Relaxed crystal structures

YCdGa (P-6m2), relaxed in r2SCAN:
{"group": "P-6m2", "cell": {"a": 4.616, "c": 3.62}, "sites": [["Y", "1a", 0, 0, 0], ["Cd", "1d", "1/3", "2/3", 0.5], ["Ga", "1f", "2/3", "1/3", 0.5]]}

YAg2Cd (Fm-3m), relaxed in r2SCAN:
{"group": "Fm-3m", "cell": {"a": 6.94}, "sites": [["Y", "4a", 0, 0, 0], ["Cd", "4b", 0.5, 0.5, 0.5], ["Ag", "8c", 0.25, 0.25, 0.25]]}

YCdIn2 (P4/mmm), relaxed in r2SCAN:
{"group": "P4/mmm", "cell": {"a": 4.603, "c": 4.521}, "sites": [["Y", "1a", 0, 0, 0], ["Cd", "1c", 0.5, 0.5, 0], ["In", "2e", 0, 0.5, 0.5]]}

YCdAl2 (P4/mmm), relaxed in r2SCAN:
{"group": "P4/mmm", "cell": {"a": 4.385, "c": 4.302}, "sites": [["Y", "1a", 0, 0, 0], ["Cd", "1c", 0.5, 0.5, 0], ["Al", "2e", 0, 0.5, 0.5]]}

YCdSn (I4/mmm), relaxed in r2SCAN:
{"group": "I4/mmm", "cell": {"a": 4.388, "c": 15.816}, "sites": [["Y", "4e", 0, 0, 0.3373], ["Sn", "4e", 0, 0, 0.1409], ["Cd", "4c", 0, 0.5, 0]]}

YCdGe (I4/mmm), relaxed in r2SCAN:
{"group": "I4/mmm", "cell": {"a": 4.182, "c": 15.336}, "sites": [["Y", "4e", 0, 0, 0.3327], ["Ge", "4e", 0, 0, 0.1416], ["Cd", "4c", 0, 0.5, 0]]}

YCdPb (I4/mmm), relaxed in PBEsol:
{"group": "I4/mmm", "cell": {"a": 4.397, "c": 15.782}, "sites": [["Y", "4e", 0, 0, 0.3412], ["Pb", "4e", 0, 0, 0.1444], ["Cd", "4c", 0, 0.5, 0]]}

YCdSn (P4/nmm), relaxed in r2SCAN:
{"group": "P4/nmm", "origin": 2, "cell": {"a": 4.398, "c": 7.867}, "sites": [["Y", "2c", 0.25, 0.25, 0.6556], ["Sn", "2c", 0.25, 0.25, 0.2643], ["Cd", "2a", 0.75, 0.25, 0]]}

YCdSi (I4/mmm), relaxed in r2SCAN:
{"group": "I4/mmm", "cell": {"a": 4.152, "c": 15.16}, "sites": [["Y", "4e", 0, 0, 0.3313], ["Si", "4e", 0, 0, 0.1387], ["Cd", "4c", 0, 0.5, 0]]}
